Relaxed structures: R3m BaTiO3(11-20) on Pm-3m BaSnO3(100)

3 cells of BaTiO3(11-20) on 4 of BaSnO3(100), with [1-102] along [011]; the film is strained by +2.9% and −2.9% in the plane and +0.5% along its normal. The learned potential PET-MAD placed the film on the substrate, for up to three pairs of terminations. DFT then relaxed up to 6 Å on each side of the interface, with the rest of the substrate held and the rest of the film rigid, and the same atoms of each slab alone.

The interface (41 Ba, 123 O, 20 Sn and 21 Ti atoms), relaxed in r2SCAN+rVV10:
205
Lattice="4.1233 4.1233 0 -8.2465 8.2465 0 0 0 53.76" pbc="T T F"
O 2.059 2.06 6.855
O -2.065 6.183 6.855
O 2.059 6.183 6.855
O -2.065 10.307 6.855
Ba -4.122 4.122 6.979
Ba 0.001 4.122 6.979
Ba -8.245 8.245 6.979
Ba -4.122 8.245 6.979
O 0 2.06 8.915
Sn 2.06 2.059 8.894
O -2.061 4.122 8.916
O 2.062 4.122 8.916
O -4.123 6.183 8.915
Sn -2.063 6.183 8.894
O 0 6.183 8.915
Sn 2.061 6.183 8.894
O -6.184 8.245 8.916
O -2.061 8.245 8.916
O -4.123 10.306 8.915
Sn -2.063 10.306 8.894
O -2.063 2.062 10.965
O 2.061 2.062 10.965
Ba -0.003 4.12 10.994
Ba 4.121 4.12 10.994
O -6.186 6.185 10.965
O -2.063 6.185 10.965
Ba -4.126 8.244 10.994
Ba -0.002 8.244 10.994
Sn -2.062 2.062 13.028
O 0 2.062 13.028
Sn 2.062 2.062 13.028
O -2.062 4.123 13.028
O 2.062 4.123 13.028
Sn -6.185 6.185 13.028
O -4.123 6.185 13.028
Sn -2.062 6.185 13.028
O 0 6.185 13.028
O -6.185 8.246 13.028
O -2.062 8.246 13.028
O -4.123 10.308 13.028
Ba 0 0 15.09
O -2.062 2.062 15.09
O 2.062 2.062 15.09
Ba -4.123 4.123 15.09
Ba 0 4.123 15.09
O -6.185 6.185 15.09
O -2.062 6.185 15.09
Ba -4.123 8.246 15.09
Sn -2.062 2.062 17.151
O 0 2.062 17.151
Sn 2.062 2.062 17.151
O -2.062 4.123 17.151
O 2.062 4.123 17.151
Sn -6.185 6.185 17.151
O -4.123 6.185 17.151
Sn -2.062 6.185 17.151
O 0 6.185 17.151
O -6.185 8.246 17.151
O -2.062 8.246 17.151
O -4.123 10.308 17.151
Ba 0 0 19.213
O -2.062 2.062 19.213
O 2.062 2.062 19.213
Ba -4.123 4.123 19.213
Ba 0 4.123 19.213
O -6.185 6.185 19.213
O -2.062 6.185 19.213
Ba -4.123 8.246 19.213
O 2.066 4.116 21.186
O -0.008 6.19 21.186
Sn 2.054 6.178 21.236
O -2.066 8.251 21.23
O -4.12 10.305 21.229
O 0.005 2.06 21.317
O -2.063 4.129 21.317
Sn -2.06 6.201 21.278
Sn -6.17 10.31 21.278
Sn -2.075 10.295 21.29
O -4.131 6.184 21.357
O -6.186 8.239 21.358
Ba 0.014 4.139 23.24
O 1.912 6.035 23.247
O 2.188 2.196 23.35
O -1.929 6.312 23.35
Ba -0.031 8.269 23.363
O -2.193 10.179 23.393
Ba -4.102 12.34 23.363
Ba -4.145 8.226 23.452
O -0.005 2.14 25.025
O -1.986 4.119 25.027
Sn -2.002 2.122 25.206
O -4.128 6.124 25.261
O -6.248 8.244 25.261
Sn 1.99 2.062 25.392
Sn -2.063 6.115 25.392
Sn -2.07 10.301 25.442
O 2.132 4.254 25.704
O 0.128 6.255 25.7
O -2.103 8.152 25.699
O -4.22 10.268 25.7
O 1.332 2.308 27.395
O -1.819 5.462 27.395
O -6.163 6.211 27.464
Ba 0.756 4.884 27.924
Ba -1.854 7.849 28.419
Ba -4.527 10.523 28.418
O -1.284 2.846 28.465
Ti 0.331 1.682 28.754
Ti -2.447 4.461 28.754
O -3.992 5.601 28.848
O -6.775 8.383 28.849
Ti -5.402 6.974 28.911
O -4.212 8.164 29.864
O 3.157 4.588 29.955
O 0.458 7.287 29.955
O 1.109 2.599 30.088
O -1.53 5.239 30.088
O -2.211 10.165 30.192
Ti 2.319 3.75 31.373
Ti -0.384 6.454 31.373
O -1.942 7.687 31.445
O -4.688 10.432 31.445
Ba -1.179 2.952 31.504
O 0.821 4.95 31.518
Ba -3.895 5.687 31.538
Ba -6.691 8.482 31.538
Ti -3.225 9.155 31.5
O 3.222 4.586 32.798
O 0.458 7.35 32.798
O -4.352 8.023 32.906
O -2.312 10.063 32.875
O 1.134 2.511 32.964
O -1.616 5.261 32.964
Ti 0.253 1.647 34.326
O -1.251 2.866 34.325
Ti -2.496 4.396 34.326
Ba 0.879 5.019 34.326
O -4 5.615 34.325
Ti -5.245 7.145 34.326
Ba -1.87 7.768 34.326
O -6.749 8.364 34.325
Ba -4.618 10.516 34.326
O 1.136 2.524 35.71
O -1.613 5.273 35.71
O -4.361 8.022 35.71
O 3.201 4.584 35.784
O 0.452 7.333 35.784
O -2.297 10.082 35.784
Ba -1.182 2.957 37.167
Ti 2.315 3.709 37.167
O 0.81 4.928 37.167
Ba -3.931 5.706 37.167
Ti -0.434 6.458 37.167
O -1.939 7.677 37.167
Ba -6.68 8.455 37.167
Ti -3.183 9.207 37.167
O -4.688 10.426 37.167
O 1.14 2.522 38.626
O 3.198 4.586 38.552
O -1.609 5.271 38.626
O 0.449 7.335 38.552
O -4.358 8.02 38.626
O -2.3 10.084 38.552
Ti 0.253 1.647 40.009
O -1.251 2.866 40.008
Ti -2.496 4.396 40.009
Ba 0.879 5.019 40.009
O -4 5.615 40.008
Ti -5.245 7.145 40.009
Ba -1.87 7.768 40.009
O -6.749 8.364 40.008
Ba -4.618 10.516 40.009
O 1.136 2.524 41.393
O -1.613 5.273 41.393
O -4.361 8.022 41.393
O 3.201 4.584 41.467
O 0.452 7.333 41.467
O -2.297 10.082 41.467
Ba -1.182 2.955 42.837
Ba -3.93 5.704 42.837
Ba -6.679 8.453 42.837
Ti 2.332 3.723 42.88
O 0.805 4.938 42.877
Ti -0.417 6.472 42.88
O -1.944 7.687 42.877
Ti -3.166 9.221 42.88
O -4.693 10.436 42.877
O 1.16 2.544 44.246
O -1.589 5.293 44.246
O -4.338 8.041 44.246
O 3.168 4.557 44.297
O 0.42 7.306 44.297
O -2.329 10.055 44.297
Ti 0.385 1.774 45.691
Ti -2.364 4.522 45.691
Ti -5.113 7.271 45.691
O -1.32 2.816 45.786
Ba 0.897 5.035 45.784
O -4.069 5.565 45.786
Ba -1.852 7.784 45.784
O -6.818 8.314 45.786
Ba -4.601 10.533 45.784
O 1.272 2.661 46.884
O -1.477 5.41 46.884
O -4.226 8.159 46.884

The strained slab of R3m BaTiO3(11-20) alone (21 Ba, 63 O and 21 Ti atoms), relaxed in r2SCAN+rVV10:
105
Lattice="4.1233 4.1233 0 -8.2465 8.2465 0 0 0 33.6" pbc="T T F"
O 1.243 2.63 7.082
O -1.506 5.378 7.083
O -4.254 8.128 7.083
O -1.336 2.8 8.203
Ba 0.88 5.016 8.177
O -4.085 5.548 8.202
Ba -1.869 7.764 8.177
O -6.833 8.297 8.203
Ba -4.618 10.514 8.177
Ti 0.364 1.751 8.285
Ti -2.385 4.499 8.285
Ti -5.134 7.248 8.285
O 1.142 2.528 9.727
O 3.149 4.535 9.652
O -1.607 5.277 9.727
O 0.4 7.284 9.652
O -4.356 8.025 9.727
O -2.349 10.033 9.652
Ba -1.2 2.936 11.126
Ti 2.314 3.703 11.078
O 0.785 4.919 11.085
Ba -3.949 5.684 11.127
Ti -0.434 6.452 11.077
O -1.964 7.668 11.084
Ba -6.698 8.433 11.126
Ti -3.183 9.201 11.077
O -4.713 10.416 11.085
O 3.194 4.579 12.467
O 0.445 7.327 12.467
O -2.303 10.076 12.467
O 1.12 2.503 12.59
O -1.629 5.252 12.59
O -4.377 8.001 12.59
Ti 0.236 1.635 13.964
O -1.268 2.854 13.964
Ti -2.512 4.384 13.964
Ba 0.863 5.007 13.964
O -4.017 5.603 13.964
Ti -5.261 7.133 13.964
Ba -1.886 7.756 13.964
O -6.766 8.352 13.964
Ba -4.635 10.504 13.964
O 1.12 2.512 15.348
O -1.629 5.261 15.348
O -4.378 8.01 15.348
O 3.185 4.572 15.422
O 0.436 7.321 15.422
O -2.313 10.07 15.422
Ba -1.199 2.945 16.806
Ti 2.298 3.697 16.805
O 0.794 4.916 16.805
Ba -3.948 5.694 16.806
Ti -0.451 6.446 16.805
O -1.955 7.665 16.805
Ba -6.697 8.443 16.806
Ti -3.2 9.195 16.805
O -4.704 10.414 16.805
O 3.182 4.574 18.19
O 0.433 7.323 18.19
O -2.316 10.072 18.19
O 1.123 2.51 18.264
O -1.626 5.259 18.264
O -4.375 8.008 18.264
Ti 0.236 1.635 19.647
O -1.268 2.854 19.647
Ti -2.512 4.384 19.647
Ba 0.863 5.007 19.647
O -4.017 5.603 19.647
Ti -5.261 7.133 19.647
Ba -1.886 7.756 19.647
O -6.766 8.352 19.647
Ba -4.635 10.504 19.647
O 1.12 2.512 21.031
O -1.629 5.261 21.031
O -4.378 8.01 21.031
O 3.185 4.572 21.105
O 0.436 7.321 21.105
O -2.313 10.07 21.105
Ba -1.198 2.943 22.475
Ti 2.315 3.711 22.518
O 0.788 4.926 22.516
Ba -3.947 5.692 22.475
Ti -0.434 6.46 22.518
O -1.961 7.675 22.516
Ba -6.696 8.441 22.475
Ti -3.183 9.209 22.518
O -4.71 10.424 22.516
O 1.143 2.532 23.884
O 3.152 4.545 23.936
O -1.606 5.28 23.884
O 0.403 7.294 23.936
O -4.354 8.029 23.884
O -2.346 10.043 23.936
Ti 0.369 1.762 25.329
Ti -2.38 4.51 25.329
Ti -5.129 7.259 25.329
O -1.337 2.804 25.425
Ba 0.881 5.023 25.422
O -4.085 5.553 25.425
Ba -1.868 7.772 25.422
O -6.834 8.302 25.425
Ba -4.617 10.521 25.422
O 1.255 2.649 26.522
O -1.493 5.398 26.522
O -4.242 8.147 26.522

The interface (41 Ba, 123 O, 20 Sn and 21 Ti atoms), relaxed in r2SCAN+rVV10:
205
Lattice="4.1233 4.1233 0 -8.2465 8.2465 0 0 0 53.76" pbc="T T F"
O -0.001 2.059 6.848
O -2.059 4.122 6.848
O 2.064 4.122 6.848
O -4.124 6.182 6.848
O -0.001 6.182 6.848
O -6.182 8.245 6.848
O -2.059 8.245 6.848
O -4.124 10.306 6.848
Sn 2.06 2.06 6.867
Sn -2.063 6.184 6.867
Sn 2.06 6.184 6.867
Sn -2.063 10.307 6.867
Ba -0.002 4.12 8.839
Ba -4.125 8.243 8.839
Ba -0.002 8.243 8.839
Ba -4.125 12.366 8.839
O 2.062 2.061 8.893
O -2.062 6.184 8.893
O 2.062 6.184 8.893
O -2.062 10.307 8.893
O 0.001 2.061 10.949
O -2.059 4.122 10.95
O 2.064 4.122 10.95
O -4.122 6.184 10.949
O 0.001 6.184 10.949
O -6.183 8.245 10.95
O -2.059 8.245 10.95
O -4.123 10.308 10.949
Sn -2.061 6.183 10.955
Sn 2.062 6.183 10.955
Sn -6.184 10.306 10.955
Sn -2.061 10.306 10.955
Ba 0 0 13.01
O -2.062 2.062 13.01
O 2.062 2.062 13.01
Ba -4.123 4.123 13.01
Ba 0 4.123 13.01
O -6.185 6.185 13.01
O -2.062 6.185 13.01
Ba -4.123 8.246 13.01
Sn -2.062 2.062 15.071
O 0 2.062 15.071
Sn 2.062 2.062 15.071
O -2.062 4.123 15.071
O 2.062 4.123 15.071
Sn -6.185 6.185 15.071
O -4.123 6.185 15.071
Sn -2.062 6.185 15.071
O 0 6.185 15.071
O -6.185 8.246 15.071
O -2.062 8.246 15.071
O -4.123 10.308 15.071
Ba 0 0 17.133
O -2.062 2.062 17.133
O 2.062 2.062 17.133
Ba -4.123 4.123 17.133
Ba 0 4.123 17.133
O -6.185 6.185 17.133
O -2.062 6.185 17.133
Ba -4.123 8.246 17.133
Sn -2.062 2.062 19.194
O 0 2.062 19.194
Sn 2.062 2.062 19.194
O -2.062 4.123 19.194
O 2.062 4.123 19.194
Sn -6.185 6.185 19.194
O -4.123 6.185 19.194
Sn -2.062 6.185 19.194
O 0 6.185 19.194
O -6.185 8.246 19.194
O -2.062 8.246 19.194
O -4.123 10.308 19.194
Ba 0.004 0.008 21.235
Ba -4.116 4.128 21.235
Ba -0.007 4.118 21.239
O -6.141 6.231 21.245
Ba -4.127 8.244 21.203
O 2.01 2.035 21.252
O -2.027 2.097 21.276
O -2.089 6.134 21.252
O 2.061 4.106 23.244
O -0.018 6.186 23.243
O -2.06 8.25 23.163
O -4.122 10.312 23.165
O -4.118 6.173 23.338
Sn -2.046 6.214 23.335
Sn 2.034 6.159 23.349
O -6.199 8.254 23.339
Sn -6.158 10.326 23.335
Sn -2.075 10.297 23.309
O 0.014 2.072 23.411
O -2.054 4.139 23.411
Ba -4.115 8.257 25.08
Ba -0.068 4.058 25.247
Ba -4.091 4.182 25.277
O 1.917 6.041 25.347
Ba -8.19 8.283 25.279
O -2.19 10.182 25.338
O -2.017 6.42 25.421
O -5.956 10.355 25.423
O 0.191 1.921 27.462
O -2.236 4.337 27.463
O -4.88 7.515 27.536
Ba -2.502 6.911 28.197
Ba -5.485 9.895 28.187
O -4.802 4.833 28.458
O -7.564 7.597 28.45
Ti -5.878 6.52 28.597
Ti -0.479 0.986 28.774
Ti -3.167 3.671 28.778
Ba 0.1 4.253 28.795
O 1.958 6.109 28.822
O -3.151 9.249 29.923
O 2.45 3.737 30.032
O -0.413 6.601 30.033
O 0.387 1.791 30.126
O -2.359 4.54 30.127
O -5.194 7.205 30.114
Ti -3.952 8.449 31.347
Ti 1.586 2.914 31.477
O 0.049 4.2 31.456
Ba -4.744 4.949 31.499
Ti -1.24 5.739 31.479
O -2.748 6.906 31.487
Ba -7.45 7.657 31.499
O -5.493 9.649 31.489
Ba -1.969 2.183 31.574
O -3.081 9.317 32.775
O 2.44 3.825 32.854
O -0.326 6.591 32.855
O 0.357 1.763 32.968
O -2.386 4.508 32.968
O -5.163 7.232 32.977
Ti -0.531 0.885 34.341
O -2.036 2.104 34.341
Ti -3.28 3.634 34.341
Ba 0.095 4.257 34.342
O -4.785 4.853 34.341
Ti -6.029 6.383 34.341
Ba -2.654 7.006 34.342
O -7.534 7.602 34.341
Ba -5.403 9.754 34.342
O 0.352 1.762 35.726
O -2.397 4.511 35.726
O -5.146 7.26 35.726
O 2.417 3.822 35.8
O -0.332 6.571 35.8
O -3.081 9.32 35.8
Ba -1.967 2.195 37.183
Ti 1.53 2.947 37.183
O 0.026 4.166 37.183
Ba -4.715 4.944 37.183
Ti -1.219 5.696 37.183
O -2.723 6.915 37.183
Ba -7.464 7.693 37.183
Ti -3.967 8.445 37.183
O -5.472 9.664 37.183
O 0.355 1.76 38.641
O 2.414 3.824 38.567
O -2.394 4.509 38.641
O -0.335 6.573 38.567
O -5.143 7.258 38.641
O -3.084 9.322 38.567
Ti -0.531 0.885 40.024
O -2.036 2.104 40.024
Ti -3.28 3.634 40.024
Ba 0.095 4.257 40.025
O -4.785 4.853 40.024
Ti -6.029 6.383 40.024
Ba -2.654 7.006 40.025
O -7.534 7.602 40.024
Ba -5.403 9.754 40.025
O 0.352 1.762 41.409
O -2.397 4.511 41.409
O -5.146 7.26 41.409
O 2.417 3.822 41.483
O -0.332 6.571 41.483
O -3.081 9.32 41.483
Ba -1.966 2.193 42.853
Ti 1.547 2.961 42.896
O 0.02 4.176 42.893
Ba -4.715 4.942 42.853
Ti -1.202 5.71 42.896
O -2.728 6.925 42.893
Ba -7.464 7.691 42.853
Ti -3.95 8.459 42.896
O -5.477 9.674 42.893
O 0.375 1.782 44.262
O 2.384 3.795 44.313
O -2.373 4.531 44.262
O -0.365 6.544 44.313
O -5.122 7.279 44.262
O -3.114 9.293 44.313
Ti -0.399 1.012 45.706
Ti -3.148 3.76 45.706
Ti -5.897 6.509 45.706
Ba 0.113 4.273 45.8
O 2.019 6.178 45.802
Ba -2.636 7.022 45.8
O -0.73 8.926 45.802
Ba -5.385 9.771 45.8
O -3.479 11.675 45.802
O 0.487 1.899 46.9
O -2.261 4.648 46.9
O -5.01 7.397 46.9
